Relaxed structures: Amm2 La4O4Se3(100) on Fm-3m CaSe(100)

2 cells of La4O4Se3(100) on 3 of CaSe(100), with [010] along [011]; the film is strained by +2.3% and −4.5% in the plane and +0.7% along its normal. The learned potential PET-MAD placed the film on the substrate, for up to three pairs of terminations. DFT then relaxed up to 6 Å on each side of the interface, with the rest of the substrate held and the rest of the film rigid, and the same atoms of each slab alone.

The interface (21 Ca, 24 La, 24 O and 39 Se atoms), relaxed in r2SCAN+rVV10:
108
Lattice="4.1864 0 0 0 12.5591 0 0 0 60.48" pbc="T T F"
Se 2.094 2.092 7.344
Se 2.094 6.279 7.344
Se 2.094 10.465 7.344
Ca 0.001 -0.001 7.456
Ca 0.001 4.185 7.456
Ca 0.001 8.372 7.456
Ca 2.094 2.093 10.31
Ca 2.094 6.279 10.31
Ca 2.094 10.466 10.31
Se 4.185 -0.001 10.351
Se 4.185 4.186 10.351
Se 4.185 8.372 10.351
Ca 0 0 13.289
Se 2.093 2.093 13.289
Ca 0 4.186 13.289
Se 2.093 6.279 13.289
Ca 0 8.373 13.289
Se 2.093 10.466 13.289
Se 0 0 16.249
Ca 2.093 2.093 16.249
Se 0 4.186 16.249
Ca 2.093 6.279 16.249
Se 0 8.373 16.249
Ca 2.093 10.466 16.249
Ca 0 0 19.209
Se 2.093 2.093 19.209
Ca 0 4.186 19.209
Se 2.093 6.279 19.209
Ca 0 8.373 19.209
Se 2.093 10.466 19.209
Ca 2.093 6.24 22.102
Se 0 8.374 22.106
Se 0 0.019 22.175
Ca 2.093 2.11 22.228
Se 0 4.155 22.198
Ca 2.093 10.477 22.174
Se 2.093 6.241 24.947
Ca 0 8.431 24.977
Ca 0 12.54 25.071
Se 2.093 10.507 25.16
Ca 0 4.118 25.287
Se 2.093 2.043 25.38
O 4.186 4.675 27.602
Se 4.186 8.166 27.77
La 2.093 5.923 27.872
La 2.092 9.874 29.454
La 0 3.356 29.574
O 2.092 4.441 29.69
O 4.186 10.838 29.682
Se 2.092 1.109 30.473
Se 4.186 7.513 30.535
O 4.185 4.191 31.796
La 2.092 5.469 31.85
O 2.092 10.471 31.801
La 4.186 11.71 31.782
Se 2.092 1.256 32.96
Se 4.186 7.422 33.064
O 2.091 4.56 34.007
O 4.185 10.839 34.007
La 0 3.356 34.067
La 2.093 9.636 34.067
Se 2.091 1.759 36.097
O 0 4.584 36.099
La 2.092 5.705 36.099
Se 4.184 8.039 36.097
O 2.093 10.863 36.099
La 4.186 11.985 36.099
La 4.185 3.354 38.136
La 2.092 9.634 38.136
O 2.092 4.558 38.194
O 4.185 10.837 38.194
Se 2.093 1.192 39.159
Se 4.186 7.472 39.159
O 0.003 4.215 40.398
La 2.094 5.458 40.397
O 2.096 10.495 40.398
La 0 11.738 40.397
Se 2.095 1.195 41.64
Se 0.002 7.475 41.64
O 2.091 4.56 42.603
O 4.185 10.839 42.603
La 0 3.356 42.663
La 2.093 9.636 42.663
Se 2.091 1.759 44.693
O 0 4.584 44.696
La 2.092 5.705 44.695
Se 4.184 8.039 44.693
O 2.093 10.863 44.696
La 4.186 11.985 44.695
La 4.185 3.354 46.732
La 2.092 9.634 46.732
O 2.092 4.558 46.79
O 4.185 10.837 46.79
Se 2.093 1.192 47.756
Se 4.186 7.472 47.756
O 2.096 10.526 48.922
La 0 11.828 48.898
O 0.001 4.149 49.005
La 2.093 5.373 49.028
Se 0.003 7.374 50.275
Se 2.094 1.181 50.4
O 0.001 10.745 51.022
O 2.093 4.452 51.108
La 2.095 9.611 51.056
La 4.183 3.444 51.319
O 2.097 10.84 52.998
La 4.186 11.969 52.964
Se 2.098 1.711 53.192

The strained slab of Amm2 La4O4Se3(100) alone (24 La, 24 O and 18 Se atoms), relaxed in r2SCAN+rVV10:
66
Lattice="4.1864 0 0 0 12.5591 0 0 0 40.32" pbc="T T F"
Se 4.185 7.97 7.32
O 4.186 4.536 7.542
La 2.092 5.667 7.583
La 2.092 9.674 9.236
O 4.185 10.663 9.445
La 4.185 3.311 9.495
O 2.092 4.426 9.518
Se 4.185 7.398 10.085
Se 2.092 1.024 10.222
O 2.092 10.385 11.55
La 4.185 11.607 11.52
O 4.185 4.204 11.633
La 2.092 5.502 11.652
Se 2.092 1.196 12.711
Se 4.185 7.453 12.727
La 4.186 3.315 13.839
O 2.091 4.519 13.779
La 2.092 9.595 13.839
O 4.184 10.798 13.779
Se 2.09 1.718 15.869
O 0 4.543 15.872
La 2.092 5.664 15.871
Se 4.184 7.998 15.869
O 2.093 10.822 15.872
La 4.185 11.944 15.871
La 4.184 3.313 17.908
La 2.091 9.593 17.908
O 2.091 4.517 17.966
O 4.184 10.796 17.966
Se 2.092 1.151 18.931
Se 4.185 7.431 18.931
O 0.002 4.174 20.17
La 2.093 5.417 20.169
O 2.095 10.454 20.17
La 0 11.696 20.169
Se 2.095 1.154 21.413
Se 0.002 7.434 21.413
La 4.186 3.315 22.436
O 2.091 4.519 22.376
La 2.092 9.595 22.436
O 4.184 10.798 22.376
Se 2.09 1.718 24.466
O 0 4.543 24.468
La 2.092 5.664 24.468
Se 4.184 7.998 24.466
O 2.093 10.822 24.468
La 4.185 11.944 24.468
La 4.184 3.313 26.504
La 2.091 9.593 26.504
O 2.091 4.517 26.563
O 4.184 10.796 26.563
Se 2.092 1.151 27.528
Se 4.185 7.431 27.528
O 2.095 10.485 28.694
La 0 11.787 28.671
O 0.001 4.108 28.778
La 2.092 5.332 28.8
Se 0.003 7.333 30.048
Se 2.093 1.14 30.172
La 2.095 9.57 30.828
O 0.001 10.704 30.795
O 2.092 4.411 30.88
La 4.183 3.403 31.091
La 4.185 11.928 32.736
O 2.096 10.799 32.771
Se 2.097 1.67 32.964
